Relaxed structures from a DFT study of these cases:
- the reaction thiophene → C4H3S* + H* (by C-H scission) on bare Cu(111)
- the reaction thiophene → C4H4S* (with its ring open) on bare Cu(111)
- thiophene adsorbed on bare Cu(111)

They can include metastable forms and reference structures, such as a clean host or a free molecule. Learned potentials proposed many of the starting structures, and made any amorphous part.

A slab (C4Cu64H4S), relaxed in r2SCAN+rVV10 with the first 32 atoms held:
73
Lattice="10.07 0 0 -5.035 8.7209 0 0 0 25" pbc="T T F"
Cu 0 1.454 6
Cu 2.518 1.454 6
Cu 5.035 1.454 6
Cu 7.552 1.454 6
Cu -1.259 3.634 6
Cu 1.259 3.634 6
Cu 3.776 3.634 6
Cu 6.294 3.634 6
Cu -2.518 5.814 6
Cu 0 5.814 6
Cu 2.518 5.814 6
Cu 5.035 5.814 6
Cu -3.776 7.994 6
Cu -1.259 7.994 6
Cu 1.259 7.994 6
Cu 3.776 7.994 6
Cu 1.259 0.727 8.056
Cu 3.776 0.727 8.056
Cu 6.294 0.727 8.056
Cu 8.811 0.727 8.056
Cu 0 2.907 8.056
Cu 2.518 2.907 8.056
Cu 5.035 2.907 8.056
Cu 7.552 2.907 8.056
Cu -1.259 5.087 8.056
Cu 1.259 5.087 8.056
Cu 3.776 5.087 8.056
Cu 6.294 5.087 8.056
Cu -2.518 7.267 8.056
Cu 0 7.267 8.056
Cu 2.518 7.267 8.056
Cu 5.035 7.267 8.056
Cu 2.505 0.002 10.09
Cu 5.027 0.006 10.098
Cu 7.547 0.003 10.091
Cu 10.061 0 10.089
Cu -1.268 2.196 10.115
Cu 1.252 2.187 10.1
Cu 3.77 2.185 10.098
Cu 6.285 2.185 10.1
Cu -2.517 4.358 10.116
Cu -0.011 4.363 10.15
Cu 2.507 4.363 10.102
Cu 5.027 4.368 10.091
Cu -1.265 6.545 10.099
Cu 1.248 6.544 10.101
Cu 3.769 6.545 10.095
Cu 6.282 6.546 10.09
Cu -0.006 1.434 12.108
Cu 2.519 1.446 12.127
Cu 7.534 1.446 12.13
Cu 5.024 1.459 12.144
Cu 3.781 3.636 12.13
Cu 6.267 3.639 12.131
Cu -2.547 5.836 12.11
Cu 2.516 5.824 12.122
Cu 5.023 5.82 12.138
Cu -3.788 7.999 12.138
Cu -1.275 8.016 12.127
Cu 1.253 8.013 12.129
Cu 3.766 7.997 12.137
Cu -1.286 3.63 12.22
Cu 1.282 3.619 12.155
Cu -0.013 5.858 12.151
S -1.008 3.782 14.68
H 0.909 2.264 14.819
C 0.645 3.311 14.838
H -1.39 6.196 14.837
C -0.607 5.453 14.851
C 1.457 4.398 15.027
C 0.74 5.625 15.034
H 2.53 4.322 15.149
H 1.2 6.596 15.16

A slab (C4Cu64H4S), relaxed in r2SCAN+rVV10 with the first 32 atoms held:
73
Lattice="10.07 0 0 -5.035 8.7209 0 0 0 25" pbc="T T F"
Cu 0 1.454 6
Cu 2.518 1.454 6
Cu 5.035 1.454 6
Cu 7.552 1.454 6
Cu -1.259 3.634 6
Cu 1.259 3.634 6
Cu 3.776 3.634 6
Cu 6.294 3.634 6
Cu -2.518 5.814 6
Cu 0 5.814 6
Cu 2.518 5.814 6
Cu 5.035 5.814 6
Cu -3.776 7.994 6
Cu -1.259 7.994 6
Cu 1.259 7.994 6
Cu 3.776 7.994 6
Cu 1.259 0.727 8.056
Cu 3.776 0.727 8.056
Cu 6.294 0.727 8.056
Cu 8.811 0.727 8.056
Cu 0 2.907 8.056
Cu 2.518 2.907 8.056
Cu 5.035 2.907 8.056
Cu 7.552 2.907 8.056
Cu -1.259 5.087 8.056
Cu 1.259 5.087 8.056
Cu 3.776 5.087 8.056
Cu 6.294 5.087 8.056
Cu -2.518 7.267 8.056
Cu 0 7.267 8.056
Cu 2.518 7.267 8.056
Cu 5.035 7.267 8.056
Cu 2.507 0.003 10.091
Cu 5.027 0.006 10.097
Cu 7.549 0.002 10.09
Cu 10.064 0.001 10.089
Cu 1.252 2.196 10.115
Cu 3.769 2.185 10.101
Cu 6.284 2.184 10.098
Cu 8.803 2.187 10.1
Cu 2.501 4.358 10.115
Cu 5.027 4.368 10.091
Cu 7.547 4.363 10.102
Cu -1.263 6.544 10.102
Cu 1.248 6.545 10.1
Cu 3.773 6.546 10.089
Cu 6.285 6.545 10.095
Cu -0.004 4.363 10.151
Cu -0.013 1.435 12.108
Cu 2.517 1.444 12.131
Cu 7.532 1.447 12.125
Cu 5.026 1.458 12.143
Cu 3.784 3.638 12.131
Cu 6.27 3.636 12.129
Cu -2.536 5.825 12.122
Cu 2.527 5.835 12.108
Cu 5.028 5.82 12.138
Cu -3.785 7.997 12.138
Cu -1.273 8.014 12.128
Cu 1.255 8.015 12.125
Cu 3.769 7.999 12.137
Cu -1.301 3.62 12.155
Cu 1.268 3.628 12.219
Cu -0.009 5.858 12.154
S 1.004 3.78 14.682
H -0.909 2.258 14.829
C -0.648 3.305 14.841
C 0.598 5.45 14.841
H 1.379 6.195 14.828
C -1.464 4.392 15.018
C -0.75 5.621 15.017
H 7.533 4.313 15.139
H -1.213 6.592 15.138

A slab (C4Cu64H4S), relaxed in r2SCAN+rVV10 with the first 32 atoms held:
73
Lattice="10.07 0 0 -5.035 8.7209 0 0 0 25" pbc="T T F"
Cu 0 1.454 6
Cu 2.518 1.454 6
Cu 5.035 1.454 6
Cu 7.552 1.454 6
Cu -1.259 3.634 6
Cu 1.259 3.634 6
Cu 3.776 3.634 6
Cu 6.294 3.634 6
Cu -2.518 5.814 6
Cu 0 5.814 6
Cu 2.518 5.814 6
Cu 5.035 5.814 6
Cu -3.776 7.994 6
Cu -1.259 7.994 6
Cu 1.259 7.994 6
Cu 3.776 7.994 6
Cu 1.259 0.727 8.056
Cu 3.776 0.727 8.056
Cu 6.294 0.727 8.056
Cu 8.811 0.727 8.056
Cu 0 2.907 8.056
Cu 2.518 2.907 8.056
Cu 5.035 2.907 8.056
Cu 7.552 2.907 8.056
Cu -1.259 5.087 8.056
Cu 1.259 5.087 8.056
Cu 3.776 5.087 8.056
Cu 6.294 5.087 8.056
Cu -2.518 7.267 8.056
Cu 0 7.267 8.056
Cu 2.518 7.267 8.056
Cu 5.035 7.267 8.056
Cu 2.506 0.006 10.094
Cu 5.029 0.006 10.092
Cu 7.548 0.003 10.088
Cu 10.06 0.003 10.091
Cu 1.25 2.185 10.097
Cu 3.767 2.186 10.101
Cu 6.285 2.183 10.092
Cu 8.802 2.185 10.099
Cu -2.524 4.375 10.124
Cu -0.015 4.369 10.12
Cu 2.509 4.366 10.098
Cu 5.024 4.367 10.094
Cu -3.776 6.541 10.122
Cu -1.274 6.539 10.124
Cu 1.25 6.546 10.099
Cu 3.769 6.548 10.091
Cu -0.008 1.449 12.131
Cu 7.535 1.447 12.124
Cu 2.505 1.464 12.143
Cu 5.022 1.46 12.142
Cu -1.271 3.606 12.147
Cu 1.257 3.634 12.132
Cu 3.76 3.639 12.144
Cu 6.258 3.623 12.11
Cu 0.018 5.836 12.147
Cu 2.518 5.822 12.13
Cu 5.007 5.817 12.13
Cu -3.794 8.017 12.129
Cu -1.268 8.03 12.109
Cu 1.255 8.012 12.124
Cu 3.765 8 12.134
Cu -2.541 5.829 12.222
S -2.271 5.702 14.687
H -0.338 7.198 14.838
H 7.384 3.296 14.864
C -1.894 4.03 14.888
C -0.615 6.155 14.872
C -0.554 3.843 15.097
C 0.178 5.061 15.089
H -0.108 2.869 15.244
H 1.249 5.124 15.228

A slab (C4Cu64H4S), relaxed in r2SCAN+rVV10 with the first 32 atoms held:
73
Lattice="10.07 0 0 -5.035 8.7209 0 0 0 25" pbc="T T F"
Cu 0 1.454 6
Cu 2.518 1.454 6
Cu 5.035 1.454 6
Cu 7.552 1.454 6
Cu -1.259 3.634 6
Cu 1.259 3.634 6
Cu 3.776 3.634 6
Cu 6.294 3.634 6
Cu -2.518 5.814 6
Cu 0 5.814 6
Cu 2.518 5.814 6
Cu 5.035 5.814 6
Cu -3.776 7.994 6
Cu -1.259 7.994 6
Cu 1.259 7.994 6
Cu 3.776 7.994 6
Cu 1.259 0.727 8.056
Cu 3.776 0.727 8.056
Cu 6.294 0.727 8.056
Cu 8.811 0.727 8.056
Cu 0 2.907 8.056
Cu 2.518 2.907 8.056
Cu 5.035 2.907 8.056
Cu 7.552 2.907 8.056
Cu -1.259 5.087 8.056
Cu 1.259 5.087 8.056
Cu 3.776 5.087 8.056
Cu 6.294 5.087 8.056
Cu -2.518 7.267 8.056
Cu 0 7.267 8.056
Cu 2.518 7.267 8.056
Cu 5.035 7.267 8.056
Cu 2.506 0.005 10.092
Cu 5.03 0.005 10.093
Cu 7.546 0.002 10.091
Cu 10.058 0.002 10.088
Cu 1.25 2.182 10.092
Cu 3.768 2.185 10.1
Cu 6.286 2.184 10.097
Cu 8.804 2.185 10.099
Cu -2.519 4.368 10.12
Cu -0.011 4.374 10.124
Cu 2.511 4.366 10.095
Cu 5.027 4.365 10.098
Cu -1.261 6.538 10.123
Cu 1.242 6.539 10.121
Cu 3.767 6.547 10.092
Cu 6.285 6.546 10.098
Cu -0.003 1.446 12.124
Cu 7.54 1.448 12.129
Cu 2.508 1.46 12.142
Cu 5.027 1.463 12.142
Cu -1.268 3.605 12.147
Cu 1.273 3.622 12.111
Cu 3.771 3.638 12.144
Cu 6.274 3.632 12.129
Cu -2.558 5.837 12.145
Cu 2.524 5.816 12.131
Cu 5.014 5.821 12.131
Cu -3.795 8.011 12.124
Cu -1.271 8.03 12.108
Cu 1.254 8.014 12.128
Cu 3.766 7.999 12.135
Cu 0.001 5.825 12.222
S -0.28 5.667 14.685
H -2.172 7.213 14.834
H 0.072 3.25 14.861
C -0.7 4.004 14.881
C -1.923 6.163 14.868
C -2.045 3.853 15.091
C -2.746 5.09 15.081
H 7.554 2.89 15.236
H 6.255 5.182 15.216

A slab (C4Cu64H4S), relaxed in r2SCAN+rVV10 with the first 32 atoms held:
73
Lattice="10.07 0 0 -5.035 8.7209 0 0 0 25" pbc="T T F"
Cu 0 1.454 6
Cu 2.518 1.454 6
Cu 5.035 1.454 6
Cu 7.552 1.454 6
Cu -1.259 3.634 6
Cu 1.259 3.634 6
Cu 3.776 3.634 6
Cu 6.294 3.634 6
Cu -2.518 5.814 6
Cu 0 5.814 6
Cu 2.518 5.814 6
Cu 5.035 5.814 6
Cu -3.776 7.994 6
Cu -1.259 7.994 6
Cu 1.259 7.994 6
Cu 3.776 7.994 6
Cu 1.259 0.727 8.056
Cu 3.776 0.727 8.056
Cu 6.294 0.727 8.056
Cu 8.811 0.727 8.056
Cu 0 2.907 8.056
Cu 2.518 2.907 8.056
Cu 5.035 2.907 8.056
Cu 7.552 2.907 8.056
Cu -1.259 5.087 8.056
Cu 1.259 5.087 8.056
Cu 3.776 5.087 8.056
Cu 6.294 5.087 8.056
Cu -2.518 7.267 8.056
Cu 0 7.267 8.056
Cu 2.518 7.267 8.056
Cu 5.035 7.267 8.056
Cu 2.509 0.004 10.095
Cu 5.024 0.003 10.091
Cu 7.545 0.005 10.1
Cu 10.064 0.003 10.091
Cu 1.25 2.188 10.102
Cu 3.769 2.187 10.101
Cu 6.287 2.184 10.098
Cu 8.802 2.184 10.098
Cu -0.006 4.364 10.1
Cu 2.51 4.37 10.149
Cu 5.027 4.364 10.097
Cu 7.545 4.37 10.09
Cu -1.269 6.549 10.089
Cu 1.261 6.541 10.116
Cu 3.758 6.541 10.116
Cu 6.288 6.548 10.09
Cu -0.019 1.45 12.129
Cu 2.508 1.45 12.122
Cu 5.035 1.448 12.13
Cu 7.543 1.46 12.143
Cu -1.283 3.637 12.127
Cu 3.804 3.619 12.146
Cu 6.302 3.636 12.126
Cu -2.528 5.822 12.138
Cu -0.034 5.829 12.11
Cu 5.047 5.827 12.109
Cu -3.785 8.001 12.137
Cu -1.271 8.002 12.138
Cu 1.241 8.015 12.13
Cu 3.773 8.014 12.129
Cu 1.218 3.624 12.154
Cu 2.505 5.839 12.221
S 2.486 5.544 14.684
C 1.301 4.297 14.841
H 0.252 4.549 14.826
H 4.801 4.763 14.838
C 3.78 4.414 14.857
C 1.889 3.074 15.03
C 3.309 3.14 15.037
H 1.325 2.159 15.152
H 3.956 2.282 15.162

A slab (C4Cu64H4S), relaxed in r2SCAN+rVV10 with the first 32 atoms held:
73
Lattice="10.07 0 0 -5.035 8.7209 0 0 0 25" pbc="T T F"
Cu 0 1.454 6
Cu 2.518 1.454 6
Cu 5.035 1.454 6
Cu 7.552 1.454 6
Cu -1.259 3.634 6
Cu 1.259 3.634 6
Cu 3.776 3.634 6
Cu 6.294 3.634 6
Cu -2.518 5.814 6
Cu 0 5.814 6
Cu 2.518 5.814 6
Cu 5.035 5.814 6
Cu -3.776 7.994 6
Cu -1.259 7.994 6
Cu 1.259 7.994 6
Cu 3.776 7.994 6
Cu 1.259 0.727 8.056
Cu 3.776 0.727 8.056
Cu 6.294 0.727 8.056
Cu 8.811 0.727 8.056
Cu 0 2.907 8.056
Cu 2.518 2.907 8.056
Cu 5.035 2.907 8.056
Cu 7.552 2.907 8.056
Cu -1.259 5.087 8.056
Cu 1.259 5.087 8.056
Cu 3.776 5.087 8.056
Cu 6.294 5.087 8.056
Cu -2.518 7.267 8.056
Cu 0 7.267 8.056
Cu 2.518 7.267 8.056
Cu 5.035 7.267 8.056
Cu 2.508 0.008 10.094
Cu 5.03 0.015 10.124
Cu 7.538 0.01 10.12
Cu 10.062 0.007 10.097
Cu 1.252 2.19 10.091
Cu 3.777 2.182 10.121
Cu 6.28 2.179 10.124
Cu 8.804 2.187 10.099
Cu -0.004 4.365 10.088
Cu 2.508 4.364 10.091
Cu 5.024 4.368 10.094
Cu 7.547 4.367 10.092
Cu -1.266 6.544 10.092
Cu 1.251 6.546 10.099
Cu 3.768 6.547 10.098
Cu 6.285 6.547 10.1
Cu 0.002 1.463 12.129
Cu 2.491 1.458 12.13
Cu 7.573 1.479 12.148
Cu 1.25 3.642 12.136
Cu -1.26 3.654 12.124
Cu 3.761 3.657 12.131
Cu 6.285 3.671 12.11
Cu -2.529 5.822 12.142
Cu -0.016 5.81 12.125
Cu 2.511 5.811 12.13
Cu 5.023 5.826 12.144
Cu -3.791 8.001 12.143
Cu -1.294 7.986 12.11
Cu 1.249 7.968 12.147
Cu 3.777 7.996 12.129
Cu 5.011 1.467 12.221
S 5.272 1.303 14.688
H 7.151 2.865 14.847
H -0.094 7.604 14.849
C 6.91 1.812 14.874
C 0.672 8.364 14.876
C 7.743 0.745 15.08
C 2.018 8.223 15.082
H 8.811 0.845 15.217
H 2.498 7.263 15.219

A slab (C4Cu64H4S), relaxed in r2SCAN+rVV10 with the first 32 atoms held:
73
Lattice="10.07 0 0 -5.035 8.7209 0 0 0 25" pbc="T T F"
Cu 0 1.454 6
Cu 2.518 1.454 6
Cu 5.035 1.454 6
Cu 7.552 1.454 6
Cu -1.259 3.634 6
Cu 1.259 3.634 6
Cu 3.776 3.634 6
Cu 6.294 3.634 6
Cu -2.518 5.814 6
Cu 0 5.814 6
Cu 2.518 5.814 6
Cu 5.035 5.814 6
Cu -3.776 7.994 6
Cu -1.259 7.994 6
Cu 1.259 7.994 6
Cu 3.776 7.994 6
Cu 1.259 0.727 8.056
Cu 3.776 0.727 8.056
Cu 6.294 0.727 8.056
Cu 8.811 0.727 8.056
Cu 0 2.907 8.056
Cu 2.518 2.907 8.056
Cu 5.035 2.907 8.056
Cu 7.552 2.907 8.056
Cu -1.259 5.087 8.056
Cu 1.259 5.087 8.056
Cu 3.776 5.087 8.056
Cu 6.294 5.087 8.056
Cu -2.518 7.267 8.056
Cu 0 7.267 8.056
Cu 2.518 7.267 8.056
Cu 5.035 7.267 8.056
Cu 7.552 0.003 10.077
Cu 10.063 0.004 10.075
Cu -1.26 2.209 10.113
Cu 1.254 2.203 10.114
Cu 3.769 2.178 10.088
Cu 6.287 2.183 10.086
Cu -2.502 4.365 10.129
Cu 2.506 4.36 10.091
Cu 5.036 4.372 10.078
Cu -3.765 6.538 10.089
Cu -1.237 6.523 10.146
Cu 1.23 6.534 10.131
Cu 3.748 6.536 10.098
Cu -2.526 8.71 10.078
Cu -0.005 8.715 10.09
Cu -0.008 4.372 10.197
Cu -0.005 1.422 12.108
Cu 2.532 1.424 12.112
Cu 7.522 1.437 12.105
Cu 5.024 1.462 12.139
Cu 3.806 3.624 12.093
Cu 6.255 3.62 12.101
Cu 2.507 5.836 12.148
Cu 5.004 5.824 12.096
Cu -3.806 8.016 12.112
Cu -1.263 8.039 12.106
Cu 3.767 8.007 12.112
Cu 1.266 8.062 12.111
Cu -1.308 3.573 12.244
Cu 1.325 3.567 12.197
Cu -2.582 5.857 12.15
Cu 0.049 5.941 12.473
C 1.392 5.01 13.696
H 2.33 5.372 14.159
S -1.622 5.89 14.152
C -0.426 3.357 14.329
C 0.931 3.861 14.336
C -1.584 4.135 14.285
H 7.556 3.68 14.614
H -0.56 2.332 14.668
H 1.589 3.339 15.031

A slab (C4Cu64H4S), relaxed in r2SCAN+rVV10 with the first 32 atoms held:
73
Lattice="10.07 0 0 -5.035 8.7209 0 0 0 25" pbc="T T F"
Cu 0 1.454 6
Cu 2.518 1.454 6
Cu 5.035 1.454 6
Cu 7.552 1.454 6
Cu -1.259 3.634 6
Cu 1.259 3.634 6
Cu 3.776 3.634 6
Cu 6.294 3.634 6
Cu -2.518 5.814 6
Cu 0 5.814 6
Cu 2.518 5.814 6
Cu 5.035 5.814 6
Cu -3.776 7.994 6
Cu -1.259 7.994 6
Cu 1.259 7.994 6
Cu 3.776 7.994 6
Cu 1.259 0.727 8.056
Cu 3.776 0.727 8.056
Cu 6.294 0.727 8.056
Cu 8.811 0.727 8.056
Cu 0 2.907 8.056
Cu 2.518 2.907 8.056
Cu 5.035 2.907 8.056
Cu 7.552 2.907 8.056
Cu -1.259 5.087 8.056
Cu 1.259 5.087 8.056
Cu 3.776 5.087 8.056
Cu 6.294 5.087 8.056
Cu -2.518 7.267 8.056
Cu 0 7.267 8.056
Cu 2.518 7.267 8.056
Cu 5.035 7.267 8.056
Cu 2.503 0.003 10.105
Cu 5.038 0.016 10.128
Cu 7.538 0.01 10.123
Cu 1.251 2.186 10.088
Cu 3.794 2.171 10.133
Cu 6.287 2.177 10.115
Cu 8.783 2.171 10.118
Cu -2.527 4.376 10.101
Cu -0.003 4.36 10.083
Cu 2.506 4.358 10.087
Cu 5.022 4.374 10.101
Cu -1.275 6.546 10.104
Cu 3.779 6.541 10.103
Cu 6.285 6.548 10.072
Cu 1.252 6.558 10.101
Cu -5.03 8.72 10.104
Cu 0 1.458 12.123
Cu 2.489 1.463 12.128
Cu 1.244 3.638 12.13
Cu -1.262 3.656 12.107
Cu 3.749 3.665 12.129
Cu 6.273 3.677 12.083
Cu -0.025 5.798 12.108
Cu 2.522 5.798 12.114
Cu -1.282 8.005 12.101
Cu 3.786 7.992 12.105
Cu 7.563 1.466 12.217
Cu -2.534 5.829 12.187
Cu 5.031 5.83 12.19
Cu 1.266 7.932 12.172
Cu -3.784 7.997 12.189
Cu 4.992 1.515 12.273
H 6.287 6.549 13.143
C 6.087 1.158 13.852
H 7.357 2.843 14.427
C 7.139 1.785 14.537
S 0.921 8.257 14.526
C 7.808 0.976 15.5
C 2.26 8.438 15.595
H 8.634 1.33 16.103
H 2.564 7.636 16.25
